Relaxed structures from a DFT study of acetylacetone (enol) adsorbed on hydroxylated hexagonal La2O3(0001), with 10.0 OH per nm²

They can include metastable forms and reference structures, such as a clean host or a free molecule. Learned potentials proposed many of the starting structures, and made any amorphous part.

A slab (C5H20La36O62), relaxed in r2SCAN+rVV10 with the first 45 atoms held:
123
Lattice="11.7859 0 0 -5.893 10.2069 0 0 0 33" pbc="T T F"
O 1.963 1.134 5
O 5.891 1.134 5
O 9.82 1.134 5
O -0.001 4.536 5
O 3.927 4.536 5
O 7.856 4.536 5
O -1.966 7.938 5
O 1.963 7.938 5
O 5.891 7.938 5
La -0.001 2.267 5.603
La 3.928 2.267 5.603
La 7.856 2.267 5.603
La -1.965 5.67 5.603
La 1.963 5.67 5.603
La 5.892 5.67 5.603
La -3.93 9.072 5.603
La -0.001 9.072 5.603
La 3.928 9.072 5.603
O 3.926 0 7.106
O 7.855 0 7.106
O 11.784 0 7.106
O 1.962 3.402 7.106
O 5.891 3.402 7.106
O 9.82 3.402 7.106
O -0.002 6.805 7.106
O 3.926 6.805 7.106
O 7.855 6.805 7.106
La 1.96 1.131 8.585
La 5.888 1.131 8.585
La 9.817 1.131 8.585
La -0.005 4.533 8.585
La 3.924 4.533 8.585
La 7.853 4.533 8.585
La -1.969 7.936 8.585
La 1.96 7.936 8.585
La 5.888 7.936 8.585
O -0.004 2.265 9.241
O 3.924 2.265 9.241
O 7.853 2.265 9.241
O -1.968 5.668 9.241
O 1.96 5.668 9.241
O 5.889 5.668 9.241
O -3.933 9.07 9.241
O -0.004 9.07 9.241
O 3.924 9.07 9.241
O 5.874 1.056 11.015
O 1.908 1.153 11.014
O 9.871 1.203 11.041
O 5.888 7.92 10.952
O 3.964 4.568 11.112
O 7.758 4.57 11.052
O 1.952 7.91 11.134
O -1.892 7.873 11.162
O 0.011 4.556 11.326
La 3.899 2.22 11.691
La 7.835 2.248 11.708
La 5.882 5.767 11.75
La -3.962 9.073 11.695
La 0.022 9.08 11.666
La 4.003 9.135 11.713
La 0.01 2.22 11.779
La -2.085 5.601 11.775
La 2.057 5.651 11.789
O 5.788 2.766 13.228
O -5.69 9.88 13.166
O -4.018 7.12 13.29
O 4.05 7.335 13.266
O 3.647 0.11 13.4
O 8.106 0.272 13.375
O 2.452 3.159 13.369
O 9.116 3.357 13.387
H 5.902 3.618 13.715
O 0.096 8.622 14.036
O -1.574 5.898 14.102
O 1.786 5.79 14.21
O -0.16 2.31 14.272
O 5.833 5.216 14.278
La 1.872 1.234 14.696
La 5.893 7.824 14.707
La -2.094 8.062 14.692
La 5.895 0.736 14.782
La 2.227 8.028 14.826
La 9.526 1.466 14.902
La 0.001 4.508 14.989
La 3.708 4.491 14.992
La 8.051 4.81 14.985
O 7.363 2.521 15.616
O 4.401 9.484 15.649
O 4.086 2.071 15.774
O -4.092 9.338 15.837
O 3.773 6.64 16.222
O 1.804 9.998 16.305
O 1.729 3.463 16.371
O -1.858 3.606 16.375
O -3.243 6.766 16.393
H 4.075 9.357 16.547
H 7.358 2.65 16.571
H -4.036 8.766 16.612
O -0.962 9.352 16.582
H 4.019 2.135 16.731
O 0.349 7.137 16.653
H -0.178 8.01 16.781
H 1.234 9.874 17.072
H -1.636 9.579 17.228
H 1.864 3.315 17.309
H 9.626 3.686 17.284
H 6.418 6.265 17.301
H -3.311 6.506 17.314
O 5.786 7.034 17.252
O 6.888 4.686 17.416
C 4.464 6.473 17.424
H 0.657 6.884 17.528
C 4.578 5.014 17.834
H 6.043 2.135 17.909
C 5.738 4.285 17.887
H 3.676 8.317 18.235
H 3.708 4.617 18.348
C 3.774 7.269 18.529
C 5.737 2.943 18.582
H 2.774 6.864 18.704
H 4.76 2.692 19
H 6.466 2.968 19.396
H 4.342 7.212 19.458

A slab (C5H20La36O62), relaxed in r2SCAN+rVV10 with the first 45 atoms held:
123
Lattice="11.7859 0 0 -5.893 10.2069 0 0 0 33" pbc="T T F"
O 1.963 1.134 5
O 5.891 1.134 5
O 9.82 1.134 5
O -0.001 4.536 5
O 3.927 4.536 5
O 7.856 4.536 5
O -1.966 7.938 5
O 1.963 7.938 5
O 5.891 7.938 5
La -0.001 2.267 5.603
La 3.928 2.267 5.603
La 7.856 2.267 5.603
La -1.965 5.67 5.603
La 1.963 5.67 5.603
La 5.892 5.67 5.603
La -3.93 9.072 5.603
La -0.001 9.072 5.603
La 3.928 9.072 5.603
O 3.926 0 7.106
O 7.855 0 7.106
O 11.784 0 7.106
O 1.962 3.402 7.106
O 5.891 3.402 7.106
O 9.82 3.402 7.106
O -0.002 6.805 7.106
O 3.926 6.805 7.106
O 7.855 6.805 7.106
La 1.96 1.131 8.585
La 5.888 1.131 8.585
La 9.817 1.131 8.585
La -0.005 4.533 8.585
La 3.924 4.533 8.585
La 7.853 4.533 8.585
La -1.969 7.936 8.585
La 1.96 7.936 8.585
La 5.888 7.936 8.585
O -0.004 2.265 9.241
O 3.924 2.265 9.241
O 7.853 2.265 9.241
O -1.968 5.668 9.241
O 1.96 5.668 9.241
O 5.889 5.668 9.241
O -3.933 9.07 9.241
O -0.004 9.07 9.241
O 3.924 9.07 9.241
O 5.876 1.043 11.007
O 1.894 1.163 11.035
O 9.887 1.184 11.049
O 5.885 7.94 10.96
O 3.975 4.567 11.107
O 7.781 4.575 11.078
O -1.911 7.874 11.126
O 1.943 7.901 11.133
O -0.007 4.563 11.255
La 3.908 2.211 11.67
La 7.842 2.221 11.682
La 5.886 5.788 11.733
La -3.961 9.078 11.738
La 0.004 9.068 11.665
La 3.989 9.114 11.746
La 0.001 2.249 11.797
La -2.069 5.628 11.764
La 2.041 5.638 11.753
O 5.834 2.753 13.221
O 6.038 9.905 13.227
O 2.483 3.174 13.311
O 9.153 3.262 13.346
O -4.038 7.155 13.296
O 4.057 7.277 13.305
O 3.624 0.11 13.418
O 8.125 0.243 13.386
H 5.887 3.635 13.67
O 0.037 8.652 14.004
O 1.74 5.786 14.147
O 5.859 5.175 14.218
O -1.68 5.844 14.162
O -0.107 2.393 14.354
La 1.907 1.282 14.678
La 5.907 7.808 14.747
La 5.892 0.757 14.767
La 9.62 1.426 14.833
La 3.694 4.553 14.845
La 8.058 4.713 14.85
La -2.036 8.019 14.905
La 2.115 7.981 14.894
La 0.004 4.652 15.218
O 4.142 2.212 15.712
O 7.4 2.485 15.74
O 4.353 9.451 15.745
O -4.07 9.397 15.884
O 3.912 6.593 16.193
O 7.879 6.625 16.3
O 0.152 6.878 16.338
O 1.865 3.542 16.419
O -1.882 3.562 16.422
O 1.684 9.902 16.412
H 7.514 2.175 16.646
H 3.873 9.377 16.58
O -1.092 9.591 16.586
H 3.958 2.236 16.655
H -4.237 9.12 16.794
H -0.084 7.502 17.033
H 0.919 9.735 16.984
H -1.833 10.002 17.041
H 4.019 6.609 17.149
H -3.941 6.882 17.225
H 9.57 3.626 17.32
H 1.955 3.562 17.375
H -0.186 1.391 17.465
H 1.364 0.925 18.203
C 0.286 0.953 18.351
H 1.931 7.47 18.482
O 6.421 8.791 18.5
C 5.65 9.781 18.601
H 5.448 7.658 18.832
C 4.271 9.617 18.931
H 9.51 0.27 18.967
O 4.517 7.291 19.044
C 3.742 8.362 19.102
H 0.042 1.613 19.187
C 2.305 8.073 19.317
H 1.72 8.987 19.378
H 2.177 7.481 20.226

A slab (C5H20La36O62), relaxed in r2SCAN+rVV10 with the first 45 atoms held:
123
Lattice="11.7859 0 0 -5.893 10.2069 0 0 0 33" pbc="T T F"
O 1.963 1.134 5
O 5.891 1.134 5
O 9.82 1.134 5
O -0.001 4.536 5
O 3.927 4.536 5
O 7.856 4.536 5
O -1.966 7.938 5
O 1.963 7.938 5
O 5.891 7.938 5
La -0.001 2.267 5.603
La 3.928 2.267 5.603
La 7.856 2.267 5.603
La -1.965 5.67 5.603
La 1.963 5.67 5.603
La 5.892 5.67 5.603
La -3.93 9.072 5.603
La -0.001 9.072 5.603
La 3.928 9.072 5.603
O 3.926 0 7.106
O 7.855 0 7.106
O 11.784 0 7.106
O 1.962 3.402 7.106
O 5.891 3.402 7.106
O 9.82 3.402 7.106
O -0.002 6.805 7.106
O 3.926 6.805 7.106
O 7.855 6.805 7.106
La 1.96 1.131 8.585
La 5.888 1.131 8.585
La 9.817 1.131 8.585
La -0.005 4.533 8.585
La 3.924 4.533 8.585
La 7.853 4.533 8.585
La -1.969 7.936 8.585
La 1.96 7.936 8.585
La 5.888 7.936 8.585
O -0.004 2.265 9.241
O 3.924 2.265 9.241
O 7.853 2.265 9.241
O -1.968 5.668 9.241
O 1.96 5.668 9.241
O 5.889 5.668 9.241
O -3.933 9.07 9.241
O -0.004 9.07 9.241
O 3.924 9.07 9.241
O 5.888 7.927 10.942
O 5.876 1.045 11.011
O 1.911 1.165 11.029
O 9.873 1.2 11.031
O 3.975 4.56 11.088
O 7.771 4.572 11.074
O -1.91 7.878 11.147
O 1.937 7.897 11.15
O 0.007 4.569 11.35
La 3.909 2.228 11.699
La 7.84 2.23 11.688
La 5.874 5.781 11.74
La -3.978 9.089 11.709
La 0.009 9.071 11.669
La 4.001 9.132 11.714
La 0.003 2.221 11.791
La -2.078 5.625 11.758
La 2.076 5.633 11.805
O 5.861 2.717 13.231
O 6.026 9.87 13.156
O -4.049 7.13 13.275
O 4.047 7.334 13.266
O 3.634 0.084 13.434
O 8.133 0.24 13.401
O 2.496 3.208 13.357
O 9.154 3.313 13.357
H 5.84 3.598 13.687
O 0.05 8.615 14.035
O 5.796 5.163 14.219
O 1.781 5.816 14.229
O -1.67 5.909 14.158
O -0.152 2.335 14.269
La 5.889 7.847 14.716
La -2.134 8.082 14.747
La 5.884 0.735 14.797
La 1.908 1.327 14.752
La 8.021 4.75 14.834
La 2.204 8.045 14.799
La 9.561 1.452 14.893
La -0.014 4.544 15.005
La 3.69 4.547 15.081
O 7.331 2.539 15.738
O 4.101 2.046 15.76
O -4.088 9.396 15.84
O 4.475 9.562 15.763
O 3.985 6.788 16.114
O 1.669 3.372 16.295
O 7.884 6.696 16.286
O 1.789 9.966 16.346
O -1.93 3.671 16.35
O 0.314 6.999 16.577
O -1.002 9.334 16.604
H 4.004 9.388 16.586
H 4.172 2.347 16.677
H 7.448 2.366 16.678
H -4.102 8.972 16.702
H -0.145 7.828 16.869
H 1.133 9.792 17.033
H 4.062 6.737 17.075
H 1.962 3.647 17.174
H -3.837 6.69 17.244
H -1.615 9.751 17.217
H -1.968 3.659 17.31
H 0.789 6.575 17.344
O 4.267 4.136 17.552
H 6.787 4.676 18.095
O 1.876 5.628 18.154
C 4.706 4.816 18.522
C 2.655 6.208 18.948
H 2.046 8.248 18.923
C 6.125 4.523 18.953
H 6.201 3.469 19.231
C 3.999 5.829 19.191
C 2.134 7.439 19.658
H 6.461 5.139 19.787
H 4.528 6.368 19.966
H 1.133 7.244 20.046
H 2.783 7.779 20.464

A slab (C5H20La36O62), relaxed in r2SCAN+rVV10 with the first 45 atoms held:
123
Lattice="11.7859 0 0 -5.893 10.2069 0 0 0 33" pbc="T T F"
O 1.963 1.134 5
O 5.891 1.134 5
O 9.82 1.134 5
O -0.001 4.536 5
O 3.927 4.536 5
O 7.856 4.536 5
O -1.966 7.938 5
O 1.963 7.938 5
O 5.891 7.938 5
La -0.001 2.267 5.603
La 3.928 2.267 5.603
La 7.856 2.267 5.603
La -1.965 5.67 5.603
La 1.963 5.67 5.603
La 5.892 5.67 5.603
La -3.93 9.072 5.603
La -0.001 9.072 5.603
La 3.928 9.072 5.603
O 3.926 0 7.106
O 7.855 0 7.106
O 11.784 0 7.106
O 1.962 3.402 7.106
O 5.891 3.402 7.106
O 9.82 3.402 7.106
O -0.002 6.805 7.106
O 3.926 6.805 7.106
O 7.855 6.805 7.106
La 1.96 1.131 8.585
La 5.888 1.131 8.585
La 9.817 1.131 8.585
La -0.005 4.533 8.585
La 3.924 4.533 8.585
La 7.853 4.533 8.585
La -1.969 7.936 8.585
La 1.96 7.936 8.585
La 5.888 7.936 8.585
O -0.004 2.265 9.241
O 3.924 2.265 9.241
O 7.853 2.265 9.241
O -1.968 5.668 9.241
O 1.96 5.668 9.241
O 5.889 5.668 9.241
O -3.933 9.07 9.241
O -0.004 9.07 9.241
O 3.924 9.07 9.241
O 5.874 1.052 11.009
O 1.887 1.16 11.049
O 9.885 1.191 11.042
O 5.896 7.943 10.963
O 3.982 4.568 11.103
O 7.783 4.566 11.081
O -1.909 7.866 11.109
O 1.939 7.896 11.153
O -0.009 4.568 11.259
La 3.898 2.216 11.699
La 7.839 2.211 11.692
La 5.892 5.789 11.726
La -3.938 9.066 11.733
La -0.009 9.079 11.662
La 3.985 9.119 11.736
La -0.006 2.261 11.785
La -2.077 5.634 11.766
La 2.05 5.623 11.758
O 5.829 2.736 13.25
O -3.993 7.132 13.301
O 4.065 7.345 13.321
O 6.076 9.878 13.27
O 3.65 0.115 13.369
O 8.187 0.191 13.385
O 2.499 3.185 13.369
O 9.094 3.229 13.392
H 5.89 3.636 13.657
O 0.024 8.685 13.996
O 1.755 5.785 14.14
O 5.868 5.194 14.184
O -1.642 5.781 14.161
O -0.127 2.428 14.291
La 1.847 1.191 14.625
La 5.934 7.818 14.746
La 5.84 0.765 14.811
La 2.097 7.976 14.811
La 9.602 1.396 14.873
La 3.767 4.557 14.939
La 8.043 4.697 14.869
La -1.988 7.963 14.955
La 0.035 4.633 15.162
O 3.907 2.13 15.729
O 7.397 2.491 15.754
O -3.99 9.266 15.81
O 3.922 6.816 16.118
O 4.781 9.665 16.065
O 0.055 6.895 16.278
O 1.863 9.935 16.278
O 7.988 6.537 16.364
O -1.735 3.436 16.484
O -1.061 9.623 16.587
H 4.014 2.334 16.664
H 7.439 2.33 16.703
H 4.107 9.371 16.69
H -0.087 0.546 16.813
H -4.15 9.286 16.758
O 2.041 4.261 16.861
O 0.519 1.309 17.046
H -0.034 7.504 17.019
H -1.78 10.1 17.012
H -0.08 2.072 17.087
H 3.927 6.684 17.071
H 1.333 9.845 17.078
O 4.928 4.266 17.216
H 9.664 3.601 17.349
H -3.817 6.825 17.279
C 2.094 4.53 18.108
H 0.151 5.371 18.284
C 4.595 4.538 18.395
H 0.265 3.675 18.771
C 0.772 4.643 18.816
C 3.267 4.713 18.851
H 6.511 5.269 18.968
C 5.716 4.66 19.401
H 6.135 3.666 19.582
H 0.873 4.94 19.858
H 3.139 4.939 19.901
H 5.396 5.081 20.353

A slab (C5H20La36O62), relaxed in r2SCAN+rVV10 with the first 45 atoms held:
123
Lattice="11.7859 0 0 -5.893 10.2069 0 0 0 33" pbc="T T F"
O 1.963 1.134 5
O 5.891 1.134 5
O 9.82 1.134 5
O -0.001 4.536 5
O 3.927 4.536 5
O 7.856 4.536 5
O -1.966 7.938 5
O 1.963 7.938 5
O 5.891 7.938 5
La -0.001 2.267 5.603
La 3.928 2.267 5.603
La 7.856 2.267 5.603
La -1.965 5.67 5.603
La 1.963 5.67 5.603
La 5.892 5.67 5.603
La -3.93 9.072 5.603
La -0.001 9.072 5.603
La 3.928 9.072 5.603
O 3.926 0 7.106
O 7.855 0 7.106
O 11.784 0 7.106
O 1.962 3.402 7.106
O 5.891 3.402 7.106
O 9.82 3.402 7.106
O -0.002 6.805 7.106
O 3.926 6.805 7.106
O 7.855 6.805 7.106
La 1.96 1.131 8.585
La 5.888 1.131 8.585
La 9.817 1.131 8.585
La -0.005 4.533 8.585
La 3.924 4.533 8.585
La 7.853 4.533 8.585
La -1.969 7.936 8.585
La 1.96 7.936 8.585
La 5.888 7.936 8.585
O -0.004 2.265 9.241
O 3.924 2.265 9.241
O 7.853 2.265 9.241
O -1.968 5.668 9.241
O 1.96 5.668 9.241
O 5.889 5.668 9.241
O -3.933 9.07 9.241
O -0.004 9.07 9.241
O 3.924 9.07 9.241
O 5.894 1.038 11.028
O 1.891 1.178 11.041
O 9.883 1.166 11.047
O 5.888 7.929 10.963
O 3.991 4.582 11.081
O 7.793 4.58 11.073
O -1.932 7.889 11.141
O 1.926 7.883 11.129
O -0.016 4.569 11.26
La 3.92 2.228 11.664
La 7.866 2.237 11.676
La 2.046 5.626 11.748
La 5.897 5.777 11.739
La -3.984 9.101 11.743
La 0 9.056 11.657
La 3.971 9.091 11.745
La -0.006 2.254 11.784
La -2.076 5.626 11.804
O 5.877 2.83 13.162
O 5.853 9.867 13.227
O 2.597 3.243 13.338
O 9.219 3.251 13.324
O 4.031 7.195 13.331
O -4.04 7.287 13.305
O 8.118 0.162 13.396
O 3.673 0.255 13.419
H 5.918 3.686 13.663
O -0.008 8.669 14.025
O 1.678 5.827 14.121
O -1.748 5.817 14.204
O 0.045 2.395 14.28
O 5.933 5.203 14.266
La 5.886 0.807 14.629
La 9.786 1.368 14.73
La 5.908 7.85 14.729
La 2.066 1.411 14.793
La 3.725 4.671 14.83
La -2.068 7.993 14.935
La 2.065 7.97 14.881
La 8.065 4.597 15.017
La -0.015 4.623 15.206
O 7.583 2.195 15.61
O 4.322 2.376 15.738
O 4.132 9.388 15.802
O -4.194 9.48 15.857
O 3.8 6.614 16.292
O -3.888 6.804 16.256
O 0.018 6.875 16.287
O -1.799 3.428 16.362
O 1.898 3.576 16.357
O -1.2 9.737 16.521
H 7.601 2.202 16.59
H 4.483 2.422 16.688
H -4.106 8.946 16.655
H 4.028 9.159 16.73
O 1.307 9.527 16.806
H 0.302 9.508 16.918
H 4.105 0.001 17.115
H 7.787 6.332 17.091
H 9.503 3.32 17.19
H 3.651 6.628 17.241
H 0.025 7.183 17.197
H 2.141 3.472 17.28
H 7.509 0.059 17.388
O 7.407 4.333 17.561
H 5.63 6.163 17.964
O 7.637 1.528 18.215
C 6.49 4.259 18.423
C 5.85 5.564 18.849
C 6.653 1.809 18.955
C 6.048 3.078 19.052
H -0.172 10.102 19.158
H 4.945 5.425 19.44
H 6.571 6.122 19.453
C 6.097 0.691 19.808
H 5.246 3.182 19.772
H 6.906 0.26 20.4
H 5.297 1.016 20.47

A slab (H12La36O60), relaxed in r2SCAN+rVV10 with the first 45 atoms held:
108
Lattice="11.7859 0 0 -5.893 10.2069 0 0 0 29" pbc="T T F"
O 1.963 1.134 5
O 5.891 1.134 5
O 9.82 1.134 5
O -0.001 4.536 5
O 3.927 4.536 5
O 7.856 4.536 5
O -1.966 7.938 5
O 1.963 7.938 5
O 5.891 7.938 5
La -0.001 2.267 5.603
La 3.928 2.267 5.603
La 7.856 2.267 5.603
La -1.965 5.67 5.603
La 1.963 5.67 5.603
La 5.892 5.67 5.603
La -3.93 9.072 5.603
La -0.001 9.072 5.603
La 3.928 9.072 5.603
O 3.926 0 7.106
O 7.855 0 7.106
O 11.784 0 7.106
O 1.962 3.402 7.106
O 5.891 3.402 7.106
O 9.82 3.402 7.106
O -0.002 6.805 7.106
O 3.926 6.805 7.106
O 7.855 6.805 7.106
La 1.96 1.131 8.585
La 5.888 1.131 8.585
La 9.817 1.131 8.585
La -0.005 4.533 8.585
La 3.924 4.533 8.585
La 7.853 4.533 8.585
La -1.969 7.936 8.585
La 1.96 7.936 8.585
La 5.888 7.936 8.585
O -0.004 2.265 9.241
O 3.924 2.265 9.241
O 7.853 2.265 9.241
O -1.968 5.668 9.241
O 1.96 5.668 9.241
O 5.889 5.668 9.241
O -3.933 9.07 9.241
O -0.004 9.07 9.241
O 3.924 9.07 9.241
O 5.896 7.93 10.927
O 5.871 1.047 11.017
O 1.926 1.168 11.017
O 9.854 1.201 11.016
O 3.981 4.545 11.09
O 7.777 4.564 11.082
O 1.93 7.909 11.128
O -1.906 7.884 11.177
O 0.002 4.563 11.365
La 3.906 2.232 11.699
La 7.84 2.228 11.689
La -2.07 5.62 11.746
La 5.868 5.792 11.741
La -4.005 9.094 11.708
La 0.022 9.072 11.684
La 4.011 9.127 11.713
La -0.004 2.185 11.797
La 2.08 5.65 11.776
O 5.986 9.989 13.039
O 4.079 7.231 13.149
O 5.854 2.688 13.268
O -4.071 7.127 13.288
O 8.122 0.251 13.408
O 2.445 3.196 13.371
O 9.212 3.298 13.354
O 3.607 0.108 13.455
H 5.845 3.569 13.723
O 0.029 8.638 14.073
O 5.843 5.143 14.245
O 1.718 5.844 14.164
O -1.668 5.911 14.171
O -0.13 2.296 14.338
La 1.922 1.31 14.732
La -2.176 8.091 14.695
La 5.896 0.726 14.827
La 8.064 4.726 14.826
La 5.816 7.682 14.804
La 2.261 8.003 14.847
La 9.575 1.415 14.885
La -0.007 4.518 14.928
La 3.677 4.655 15.033
O 4.478 9.507 15.719
O 4.116 2.134 15.843
O 7.367 2.539 15.76
O -4.108 9.39 15.846
O 3.908 6.696 15.966
O 7.883 6.692 16.298
O 1.805 10.011 16.347
O 1.731 3.594 16.416
O -1.873 3.671 16.361
H -4.103 8.837 16.633
O -1.017 9.28 16.623
H 4.074 9.286 16.566
H 7.52 2.291 16.677
O 0.366 7.087 16.674
H 3.993 2.13 16.797
H -0.169 7.946 16.81
H 1.254 9.822 17.114
H -2.007 3.662 17.311
H 7.916 6.576 17.251
H -1.64 9.558 17.3
H 1.732 3.453 17.366
H 0.749 6.859 17.526
